Relaxed structures: amorphous Ti54Ca38Mo8

A learned potential made each cell by melting and quenching, and DFT then relaxed it at 0 K.

A cell of the glass, with its volume free (38 Ca, 8 Mo and 54 Ti atoms), relaxed in r2SCAN:
100
Lattice="13.8265 0 0 0 13.8265 0 0 0 13.8265" pbc="T T T"
Mo 13.16 10.401 0.059
Ca 7.753 7.727 0.35
Ti 13.724 13.437 0.506
Ca 13.062 4.765 0.582
Ti 1.581 11.332 0.595
Ca 4.997 11.419 0.604
Ca 6.081 4.182 0.668
Ca 3.429 1.582 1.249
Ca 4.388 7.499 1.285
Ca 10.221 10.035 1.499
Ti 13.822 2.012 1.666
Ti 10.997 13.337 1.814
Ti 10.857 2.153 2.132
Ti 13.095 11.45 2.325
Ca 10.119 5.558 2.427
Ti 1.47 13.494 2.621
Ca 1.924 4.987 2.773
Ca 12.944 8.191 2.779
Ca 8.145 12.55 3.003
Ca 2.435 9.698 3.201
Ca 7.756 2.285 3.596
Mo 12.385 3.206 3.565
Ti 12.954 0.269 3.696
Ca 7.007 5.881 3.8
Ca 6.272 9.651 3.934
Mo 11.106 11.925 4.063
Ca 4.181 13.025 4.208
Ti 0.871 2.388 4.324
Ti 0.774 11.849 4.629
Ti 10.502 0.608 4.88
Ca 4.006 3.002 4.91
Ca 9.461 8.887 4.933
Ti 10.419 3.66 5.016
Ti 0.959 7.106 5.062
Ti 11.359 6.422 5.174
Ca 4.03 6.953 5.188
Ti 12.414 10.092 5.262
Ti 13.396 4.643 5.471
Ti 1.225 0.303 5.589
Ti 12.537 1.923 6.159
Ti 1.031 9.601 6.201
Ti 9.015 5.644 6.261
Ti 10.066 11.821 6.342
Mo 1.83 5.251 6.431
Ti 12.628 12.737 6.401
Ca 7.338 13.42 6.394
Ti 13.107 7.673 6.951
Ca 4.081 10.488 6.961
Ca 6.771 3.353 7.121
Ti 1.123 2.891 7.245
Ti 9.899 2.579 7.253
Ti 11.437 5.001 7.347
Ti 1.31 12.181 7.478
Ca 6.455 7.02 7.74
Ti 10.402 7.457 7.694
Ti 2.059 7.605 7.723
Ti 11.655 10.063 7.883
Ca 3.746 0.711 7.994
Ti 10.951 0.476 8.196
Mo 0.245 0.672 8.228
Ca 8.007 10.142 8.202
Ti 0.18 5.439 8.619
Ti 9.073 5.051 8.701
Ti 12.511 2.94 8.838
Ti 0.336 9.77 8.798
Ca 3.535 4.791 8.922
Mo 10.091 12.103 9.076
Ti 12.93 12.453 9.378
Ca 7.787 0.625 9.642
Mo 2.717 9.386 9.587
Ti 12.417 7.837 9.715
Ti 10.168 2.595 10.128
Ti 11.385 5.267 10.105
Ti 2.024 11.78 10.053
Ti 0.975 3.119 10.242
Ca 5.089 11.714 10.392
Ti 1.654 0.5 10.521
Ti 1.368 7.474 10.486
Ca 8.933 7.675 10.635
Ti 11.243 10.409 10.611
Ca 6.833 4.326 10.804
Ti 12.937 1.01 10.912
Ti 10.604 13.588 10.955
Mo 13.677 5.512 11.159
Ca 4.983 7.864 11.229
Ti 13.785 9.716 11.43
Ca 4.562 1.599 11.565
Ti 12.406 3.34 11.751
Ti 0.164 12.404 11.936
Ti 2.612 10.146 12.12
Ca 8.366 11.199 12.095
Ca 2.681 4.723 12.647
Ti 2.687 12.941 12.625
Ti 0.825 1.861 12.819
Ca 11.611 7.735 12.834
Ca 9.62 4.296 12.932
Ti 11.499 12.131 13.04
Ti 11.755 1.156 13.407
Ca 8.441 0.847 13.585
Ca 1.236 7.867 13.797

A cell of the glass, with its volume free (38 Ca, 8 Mo and 54 Ti atoms), relaxed in r2SCAN:
100
Lattice="13.8586 0 0 0 13.8586 0 0 0 13.8586" pbc="T T T"
Mo 11.178 1.854 0.792
Ti 9.027 6.669 0.848
Mo 5.614 11.209 0.785
Ti 8.317 11.88 0.868
Ti 10.676 13.2 0.915
Ti 8.6 1.44 0.961
Ti 5.026 8.822 1.017
Ti 5.68 1.825 1.114
Ca 2.964 5.287 1.072
Ti 6.09 6.402 1.13
Ti 7.392 3.977 1.269
Ti 10.204 4.094 1.319
Ca 12.211 7.289 1.298
Ti 7.659 9.061 1.427
Ca 13.782 0.316 1.507
Ca 1.868 8.399 1.851
Ti 10.191 10.245 1.911
Ca 2.618 11.778 2.141
Ti 5.804 13.11 2.344
Ca 13.195 3.63 3.038
Ti 8.329 0.012 3.13
Ti 10.818 1.145 3.244
Ca 3.128 1.645 3.227
Ti 5.388 4.395 3.193
Ti 7.72 5.812 3.277
Mo 10.418 12.237 3.293
Ti 8.898 3.106 3.421
Ti 10.42 5.514 3.398
Ti 9.661 7.904 3.433
Ti 7.88 11.145 3.408
Ti 4.642 7.503 3.498
Ti 5.174 10.365 3.481
Ca 12.978 10.603 3.557
Ti 6.435 1.919 3.856
Ti 7.046 8.465 4.038
Ca 2.251 5.74 4.671
Ca 12.451 7.256 5.047
Ca 13.143 0.097 5.165
Ti 9.729 9.964 5.171
Ti 6.679 13.368 5.197
Ca 2.055 9.305 5.412
Ti 6.093 6.36 5.532
Ti 9.534 12.629 5.548
Ti 8.684 1.496 5.597
Ti 7.233 3.939 5.582
Ti 8.942 6.25 5.596
Ca 3.621 12.695 5.788
Ti 5.187 8.955 5.931
Ti 7.077 10.911 5.917
Ca 10.944 3.685 6.077
Ca 4.201 3.303 6.312
Ti 7.832 8.492 6.636
Ca 0.611 3.221 6.795
Ca 12.204 10.965 7.09
Ti 6.343 1.304 7.203
Ti 10.533 0.722 7.64
Mo 8.152 13.51 7.811
Ti 8.848 10.855 7.892
Ca 3.76 6.686 7.983
Ti 8.403 2.663 8.125
Ca 10.49 7.932 8.138
Ti 6.098 12.356 8.315
Ca 0.177 6.926 8.352
Ca 7.573 5.952 8.719
Ca 13.521 0.136 8.807
Ca 2.459 10.454 8.937
Ca 3.496 0.557 9.123
Ca 6.115 9.329 9.459
Ca 11.664 3.667 9.583
Ti 10.324 12.458 9.598
Mo 9.737 1.045 9.96
Ca 5.375 3.526 10.025
Ti 6.997 0.7 10.146
Ca 1.711 3.904 10.248
Ti 8.557 3.307 10.539
Mo 7.907 12.192 10.537
Ca 12.428 10.082 10.558
Ti 9.044 9.954 10.67
Ti 5.266 12.264 11.227
Ca 10.55 6.526 11.684
Ca 1.686 12.953 11.808
Mo 5.07 0.911 11.916
Ca 4.482 6.621 11.885
Ca 12.279 0.598 11.983
Ca 0.763 7.318 12.028
Ti 9.208 0.49 12.335
Ti 10.011 11.782 12.367
Ti 7.74 5.123 12.607
Ca 3.35 10.001 12.553
Ti 7.195 2.392 12.708
Ti 9.896 3.167 12.737
Ti 6.973 10.359 12.652
Ti 7.373 7.807 12.845
Ca 2.686 2.283 13.272
Ca 13.092 4.05 13.327
Ti 9.592 9.248 13.331
Ti 6.816 13.504 13.291
Mo 5.506 4.136 13.417
Ti 4.182 13.331 13.736
Ca 13.081 10.763 13.851

A cell of the glass, with its volume free (38 Ca, 8 Mo and 54 Ti atoms), relaxed in r2SCAN:
100
Lattice="13.834 0 0 0 13.834 0 0 0 13.834" pbc="T T T"
Ca 3.252 9.794 0.209
Ti 0.615 2.522 0.269
Ti 7.579 4.098 0.3
Ti 0.069 5.979 0.532
Ti 8.827 1.544 0.625
Mo 3.191 2.202 0.593
Ca 0.273 13.29 0.849
Ti 2.658 6.814 0.977
Ca 10.612 12.434 0.996
Ti 5.788 2.033 1.11
Mo 11.573 1.897 1.23
Ti 4.792 4.758 1.195
Ti 10.116 4.064 1.558
Ca 7.416 9.597 1.873
Ti 1.714 4.337 2.027
Mo 7.87 6.083 1.967
Ca 10.977 7.22 2.035
Ti 5.423 7.193 2.141
Ti 12.949 3.547 2.47
Ca 3.753 13.384 2.483
Ti 7.829 2.842 2.771
Ca 0.087 9.907 2.954
Ti 1.297 1.862 3.134
Ti 3.839 2.829 3.183
Ti 1.38 6.849 3.253
Ca 7.866 13.343 3.323
Mo 3.651 5.805 3.577
Ti 6.138 4.793 3.671
Ca 3.668 9.39 3.847
Ti 9.033 4.955 4.04
Ca 12.496 13.423 3.984
Ti 7.636 7.281 4.126
Ca 10.518 2.126 4.194
Ca 10.422 10.284 4.265
Ti 5.751 1.726 4.556
Ti 1.909 4.12 4.705
Ca 12.757 5.613 4.808
Ti 5.208 7.045 5.422
Ti 7.519 3.058 5.476
Ca 1.511 12.234 5.535
Ti 3.138 1.725 5.573
Ca 6.998 10.026 5.559
Ti 4.566 4.179 5.922
Ti 2.544 6.678 5.91
Ca 4.992 12.847 6.206
Ca 13.78 2.123 6.357
Ti 7.183 5.533 6.375
Ca 0.049 8.669 6.494
Ca 9.832 7.624 6.697
Ca 8.671 13.732 6.82
Ca 10.097 4.001 7.154
Ti 5.728 1.934 7.293
Ca 11.963 11.639 7.444
Ti 1.975 4.728 7.524
Ca 3.807 9.523 7.621
Mo 4.181 6.12 7.919
Ti 3.549 2.888 8.146
Ti 6.438 7.579 8.072
Ca 12.854 5.452 8.512
Ti 5.911 4.373 8.699
Mo 8.207 6.049 8.915
Ca 2.118 13.822 8.851
Ca 8.474 10.385 8.957
Ca 11.768 1.051 9.058
Ti 1.573 6.872 9.321
Ti 1.121 2.966 9.432
Ca 8.37 2.457 9.459
Ca 11.617 8.551 9.856
Ca 5.709 13.054 9.87
Mo 3.614 7.602 10.073
Ca 1.493 9.981 10.226
Ti 5.029 2.286 10.258
Ti 10.118 5.415 10.306
Ti 3.301 4.846 10.415
Ti 5.751 6.491 10.458
Ti 12.048 3.522 10.84
Ti 8.346 7.484 10.893
Ca 12.674 12.147 11.323
Ti 7.577 4.857 11.448
Ca 5.704 9.56 11.417
Ca 9.212 13.282 11.378
Ti 0.14 1.604 11.454
Ti 0.623 4.569 11.505
Ti 2.667 2.367 11.653
Ti 12.459 6.235 11.856
Ti 1.72 6.96 12.114
Ca 2.567 12.942 12.267
Ti 7.179 2.022 12.373
Ti 5.148 3.814 12.45
Ti 9.803 3.257 12.59
Ti 4.823 1.03 12.664
Ti 11.804 1.262 12.753
Ti 4.481 6.563 12.837
Ca 9.666 9.475 12.885
Ti 9.656 5.951 12.984
Mo 2.601 4.685 13.299
Ca 13.422 9.127 13.439
Ti 12.234 4.011 13.489
Ti 7.094 6.889 13.461
Ca 6.592 12.549 13.768

A cell of the glass, with its volume free (38 Ca, 8 Mo and 54 Ti atoms), relaxed in r2SCAN:
100
Lattice="13.8223 0 0 0 13.8223 0 0 0 13.8223" pbc="T T T"
Ca 6.59 1.008 0.128
Ti 12.064 9.606 0.141
Ca 8.996 11.743 0.201
Mo 3.885 7.476 0.517
Ti 6.548 8.845 0.62
Ca 13.643 2.324 0.668
Ca 12.451 12.666 0.659
Ti 0.974 10.269 0.907
Ti 11.471 7.143 1.176
Mo 8.579 6.82 1.406
Ti 13.628 5.371 1.459
Ti 5.491 3.613 1.573
Ti 10.851 4.598 1.695
Ti 5.979 6.234 1.72
Ca 2.66 12.95 1.837
Ti 3.312 5.164 1.933
Ti 1.37 7.598 2.002
Ti 3.764 9.603 1.959
Ca 9.731 1.288 2.201
Ti 8.113 4.363 2.292
Ti 13.052 9.215 2.729
Ca 9.746 9.463 2.82
Ca 6.278 11.675 2.912
Ti 6.047 8.582 3.282
Ca 2.691 2.481 3.455
Mo 1.7 10.072 3.473
Mo 10.091 6.256 3.633
Ti 3.567 7.282 3.583
Ti 12.601 6.417 3.718
Ti 1.208 5.398 3.809
Ca 6.158 1.299 3.874
Ti 5.242 4.758 3.984
Ca 12.597 3.111 4.117
Ti 7.8 6.374 4.1
Ca 13.406 12.747 4.051
Ti 1.034 7.897 4.887
Ti 4.036 9.696 4.895
Ca 9.448 12.8 4.975
Ca 8.796 3.352 5.148
Ca 3.193 12.95 5.318
Ti 5.442 7.032 5.46
Ti 3.096 5.404 5.695
Ca 11.886 8.742 5.923
Ca 8.219 9.036 5.878
Ti 1.233 10.494 5.932
Ti 0.254 5.71 6.397
Ca 10.983 5.407 6.577
Ti 3.079 7.922 6.736
Ca 1.729 2.814 6.955
Ca 5.439 3.106 7.04
Ca 6.221 12.175 7.011
Ca 11.965 11.858 7.363
Ca 12.089 1.846 7.525
Ti 5.451 8.882 7.482
Ti 3.258 10.505 7.803
Ti 4.609 6.149 7.912
Ti 0.71 8.85 7.944
Ca 7.793 6.153 7.978
Ca 8.667 1.106 8.155
Ca 1.328 13.164 8.359
Ti 1.828 6.183 8.561
Mo 13.651 4.63 8.738
Ti 12.735 6.785 8.823
Ca 8.919 10.593 8.914
Ti 3.597 8.295 9.434
Ti 11.903 9.2 9.601
Mo 13.776 10.81 9.551
Ca 4.42 0.157 9.83
Mo 6.654 8.634 9.844
Ti 5.148 10.608 9.897
Ca 3.197 3.772 10.066
Ca 10.716 4.538 10.089
Ti 5.466 6.268 10.434
Ti 2.218 10.37 10.436
Ti 0.63 8.049 10.547
Ca 6.935 3.392 10.67
Ti 9.239 7.796 10.692
Ca 13.755 2.23 10.799
Ca 11.546 12.786 10.814
Ca 7.7 13.028 11.014
Ti 0.223 5.44 11.284
Ti 2.856 6.585 11.371
Mo 10.521 9.872 11.653
Ti 11.805 7.515 11.814
Ti 4.975 8.412 11.913
Ti 7.546 9.674 11.924
Ti 13.478 10.105 12.004
Ca 1.4 12.893 12.124
Ti 7.194 6.918 12.626
Ca 10.117 2.164 12.685
Ti 2.468 9.008 12.841
Ti 12.156 5.095 13.126
Ti 4.766 5.387 13.066
Ti 9.637 5.567 13.128
Ca 4.764 11.488 13.069
Ca 3.302 2.375 13.289
Ti 0.173 7.602 13.404
Ti 9.39 8.424 13.422
Ti 7.286 4.348 13.636
Ti 1.948 5.522 13.599

A cell of the glass, with its volume free (38 Ca, 8 Mo and 54 Ti atoms), relaxed in r2SCAN:
100
Lattice="13.9029 0 0 0 13.9029 0 0 0 13.9029" pbc="T T T"
Ti 13.03 10.409 0.118
Ca 6.382 2.999 0.265
Ti 7.393 9.624 0.373
Ti 5.491 11.811 0.473
Ti 10.078 10.523 1.035
Ti 0.802 12.106 1.197
Ti 3.18 11.127 1.318
Ca 5.029 6.285 1.532
Ca 2.535 2.583 1.561
Ca 9.089 5.625 1.614
Ca 1.342 8.495 1.575
Mo 4.687 0.289 1.672
Ca 12.94 0.951 1.733
Ti 6.99 13.885 1.811
Ca 12.944 4.884 2.175
Ti 5.201 9.586 2.324
Ti 12.115 11.734 2.279
Ti 9.716 12.967 2.406
Ti 7.495 11.187 2.514
Ca 9.358 2.191 2.693
Ti 2.501 13.274 2.81
Ca 12.067 8.502 3.304
Ca 7.988 8.336 3.437
Ti 4.939 12.12 3.426
Ti 2.947 10.3 3.862
Ti 0.357 11.309 3.882
Ca 5.85 3.378 4.059
Ti 10.085 11.068 4.083
Ti 11.746 13.215 4.471
Ti 6.514 0.137 4.622
Ti 3.702 0.742 4.564
Ca 3.001 7.117 4.641
Ti 0.554 0.103 4.799
Ti 5.43 9.833 5.01
Ca 11.885 2.589 5.119
Ca 1.743 3.378 5.232
Ca 9.6 5.32 5.213
Ti 7.584 11.531 5.226
Ti 9.269 13.759 5.179
Mo 2.377 11.999 5.593
Ti 0.784 9.504 5.718
Ti 12.163 10.667 5.689
Ca 13.151 6.469 6.239
Ti 4.841 12.48 6.348
Ca 6.181 6.885 6.355
Mo 5.135 1.082 6.56
Ca 9.577 8.767 6.575
Mo 13.837 1.391 6.938
Ca 8.145 2.329 6.931
Ti 9.835 11.793 6.882
Ti 2.281 0.532 7.03
Ti 0.095 12.193 6.998
Ti 3.72 9.97 7.121
Ti 11.685 13.863 7.089
Mo 6.566 10.296 7.194
Ti 7.263 13.226 7.476
Ca 4.724 3.819 7.739
Ti 13.088 9.418 8.049
Mo 1.531 9.972 8.105
Ca 2.409 7.014 8.423
Ti 2.761 12.386 8.477
Ca 8.777 5.608 8.941
Ti 11.608 11.704 8.898
Ti 13.896 0.226 9.038
Ti 4.855 0.398 9.032
Ca 11.465 2.604 8.952
Ti 9.623 13.584 8.989
Ca 1.454 3.208 9.113
Ti 5.474 11.665 9.077
Ti 8.319 11.163 9.151
Ca 6.122 8.492 9.638
Ca 12.724 5.899 9.758
Ca 10.442 8.711 9.834
Ti 0.314 11.514 9.946
Ti 3.087 10.453 10.248
Ca 7.225 2.624 10.422
Ti 7.24 13.297 10.443
Ti 2.057 13.371 10.94
Ti 11.89 13.476 10.909
Ca 4.616 5.431 11.185
Ca 0.519 8.605 11.236
Mo 9.602 12.195 11.32
Mo 4.343 12.36 11.447
Ti 11.937 10.876 11.67
Ca 3.712 2.038 11.799
Ti 6.584 11.045 11.791
Ca 13.801 2.015 12.264
Ti 9.168 10.024 12.332
Ca 7.818 6.875 12.449
Ca 10.784 4.294 12.479
Ti 1.744 11.112 12.629
Ti 13.767 12.788 12.664
Ca 9.406 1.074 12.83
Ti 5.895 13.839 12.845
Ca 4.262 8.873 12.912
Ca 1.302 5.405 12.956
Ca 11.496 7.696 13.441
Ti 11.241 12.578 13.684
Ti 2.869 13.435 13.666
Ti 8.136 12.226 13.786
